Relaxed crystal structures

Cu5O2(AsO4)2 (P-1), relaxed in r2SCAN:
{"group": "P-1", "cell": {"a": 5.132, "b": 6.238, "c": 6.3, "alpha": 100.49, "beta": 96.1, "gamma": 95.13}, "sites": [["Cu", "1a", 0, 0, 0], ["Cu", "2i", 0.1397, 0.6632, 0.2207], ["Cu", "2i", 0.2584, 0.1238, 0.5561], ["As", "2i", 0.4087, 0.6635, 0.7715], ["O", "2i", 0.0174, 0.9424, 0.2849], ["O", "2i", 0.1961, 0.436, 0.6654], ["O", "2i", 0.2839, 0.3903, 0.1509], ["O", "2i", 0.2924, 0.8079, 0.9911], ["O", "2i", 0.4213, 0.8163, 0.5721]]}
